Relaxed structures from a DFT study of O at the coincidence interface of Ru(0001) with N-terminated WC-type TaN(0001)

They can include metastable forms and reference structures, such as a clean host or a free molecule. Learned potentials proposed many of the starting structures, and made any amorphous part.

A slab (N52Ru96Ta39), relaxed in r2SCAN with the first 42 atoms held:
187
Lattice="10.8172 0 0 -5.4086 9.368 0 0 0 33.39" pbc="T T F"
Ta 4.583 0.255 13.347
Ta -0.413 1.661 13.347
Ta 8.302 3.828 13.335
Ta 3.303 5.285 13.347
Ta 6.23 6.021 13.335
Ta -1.652 6.719 13.335
Ta 7.492 0.954 13.354
Ta 2.491 2.4 13.387
Ta 5.381 3.136 13.359
Ta 0.409 4.535 13.359
Ta 1.243 7.454 13.354
Ta 4.147 8.16 13.354
Ta -3.725 8.898 13.359
N -2.918 5.523 14.436
N 7.064 2.662 14.49
N -0.89 3.343 14.483
N 4.998 4.857 14.483
N -0.022 6.229 14.49
N 5.84 7.677 14.49
N -2.044 8.369 14.483
N 9.161 0.468 14.593
N 1.214 1.15 14.598
N 4.213 1.919 14.598
N 2.047 4.132 14.598
N 2.891 6.958 14.593
N 0.83 9.143 14.593
Ru 2.39 0.808 16.337
Ru 5.179 0.779 16.27
Ru 7.926 0.835 16.33
Ru -0.256 0.883 16.27
Ru 3.921 3.108 16.337
Ru 1.163 3.284 16.337
Ru 2.551 5.538 16.27
Ru 3.827 7.844 16.33
Ru 1.129 7.889 16.33
Ru 6.608 3.131 16.376
Ru -1.511 3.24 16.385
Ru 5.219 5.446 16.385
Ru -2.918 5.523 16.42
Ru -0.2 5.601 16.376
Ru -4.344 7.837 16.376
Ru -1.644 7.882 16.385
Ta 6.238 6.003 5.73
N -2.875 5.527 6.34
N 4.98 4.768 6.355
N 5.802 7.711 6.355
N 9.156 0.454 6.541
N 1.233 1.12 6.549
N 4.182 1.933 6.547
N 7.038 2.727 6.509
N -0.892 3.414 6.54
N 2.156 4.105 6.548
N -0.022 6.249 6.537
N 3.005 6.947 6.514
N -2.142 8.331 6.511
N 0.832 9.127 6.554
Ta 4.524 0.2 7.508
Ta 7.479 1.016 7.504
Ta -0.428 1.752 7.543
Ta 8.311 3.883 7.545
Ta 0.483 4.532 7.544
Ta -1.641 6.68 7.549
Ta 1.298 7.419 7.504
Ta 2.439 2.355 7.552
Ta 5.357 3.121 7.562
Ta 3.368 5.268 7.558
Ta 4.183 8.208 7.559
Ta -3.778 8.859 7.56
N 9.134 0.493 9.107
N 1.257 1.226 9.13
N 4.144 1.901 9.114
N 7.059 2.619 9.086
N -0.816 3.335 9.12
N 2.048 4.072 9.129
N 4.884 4.705 9.09
N -2.779 5.484 9.077
N 0.022 6.245 9.104
N 2.893 6.977 9.09
N 5.785 7.825 9.089
N -2.065 8.415 9.088
N 0.828 9.126 9.11
Ta 6.235 6.005 10.322
Ta 4.578 0.238 10.477
Ta 7.479 0.956 10.475
Ta -0.421 1.681 10.488
Ta 2.489 2.395 10.505
Ta 5.387 3.119 10.473
Ta 8.324 3.84 10.459
Ta 0.416 4.558 10.489
Ta 3.317 5.273 10.473
Ta -1.658 6.715 10.459
Ta 1.244 7.45 10.476
Ta 4.159 8.177 10.471
Ta -3.752 8.894 10.474
N 4.981 4.816 11.849
N -2.932 5.527 11.826
N 9.15 0.469 11.899
N 1.251 1.193 11.907
N 4.154 1.928 11.905
N 7.065 2.638 11.879
N -0.838 3.347 11.877
N 2.071 4.074 11.907
N -0.002 6.247 11.879
N 2.898 6.966 11.9
N 5.82 7.673 11.851
N -2.071 8.413 11.876
N 0.832 9.134 11.896
Ru 1.137 1.635 18.403
Ru 3.831 1.611 18.403
Ru 6.528 1.604 18.411
Ru 9.248 1.621 18.406
Ru -0.201 3.958 18.439
Ru 2.505 3.956 18.403
Ru 5.185 3.953 18.439
Ru 1.162 6.295 18.411
Ru 3.846 6.306 18.406
Ru -0.213 8.642 18.406
Ru 2.491 8.646 18.39
Ru -2.921 8.659 18.439
Ru 5.191 8.671 18.411
Ru 7.893 3.961 18.453
Ru -1.561 6.298 18.452
Ru 6.549 6.31 18.452
Ru -0.215 0.849 20.541
Ru 5.188 0.832 20.542
Ru 7.897 0.84 20.529
Ru 2.501 5.519 20.542
Ru 1.139 7.861 20.529
Ru 3.846 7.866 20.53
Ru 2.483 0.842 20.565
Ru -1.566 3.186 20.558
Ru 1.147 3.186 20.566
Ru 3.844 3.171 20.565
Ru 6.551 3.175 20.559
Ru -2.917 5.523 20.572
Ru -0.21 5.528 20.559
Ru 5.201 5.52 20.559
Ru -4.276 7.865 20.559
Ru -1.57 7.861 20.558
Ru 1.137 1.62 22.712
Ru 3.844 1.62 22.712
Ru 6.548 1.617 22.706
Ru 9.25 1.617 22.702
Ru -0.213 3.962 22.706
Ru 2.49 3.964 22.712
Ru 5.194 3.962 22.706
Ru 7.898 3.96 22.71
Ru -1.563 6.305 22.711
Ru 1.141 6.307 22.706
Ru 3.84 6.307 22.702
Ru 6.545 6.307 22.71
Ru -2.918 8.648 22.706
Ru -0.21 8.648 22.703
Ru 2.491 8.646 22.693
Ru 5.192 8.647 22.706
Ru -0.216 0.839 24.835
Ru 2.489 0.84 24.841
Ru 5.195 0.839 24.835
Ru 7.899 0.838 24.835
Ru -1.566 3.18 24.838
Ru 1.138 3.182 24.84
Ru 3.841 3.181 24.84
Ru 6.545 3.18 24.839
Ru -2.919 5.524 24.841
Ru -0.213 5.524 24.839
Ru 2.489 5.525 24.835
Ru 5.192 5.523 24.838
Ru -4.272 7.867 24.839
Ru -1.567 7.868 24.838
Ru 1.139 7.867 24.835
Ru 3.84 7.866 24.835
Ru 1.14 1.622 26.887
Ru 3.841 1.622 26.887
Ru 6.549 1.619 26.884
Ru 9.251 1.619 26.884
Ru -0.212 3.964 26.883
Ru 2.49 3.962 26.887
Ru 5.194 3.961 26.883
Ru 7.9 3.961 26.881
Ru -1.564 6.306 26.881
Ru 1.139 6.308 26.884
Ru 3.842 6.305 26.884
Ru 6.545 6.305 26.882
Ru -2.92 8.649 26.884
Ru -0.213 8.647 26.884
Ru 2.49 8.647 26.882
Ru 5.192 8.646 26.884
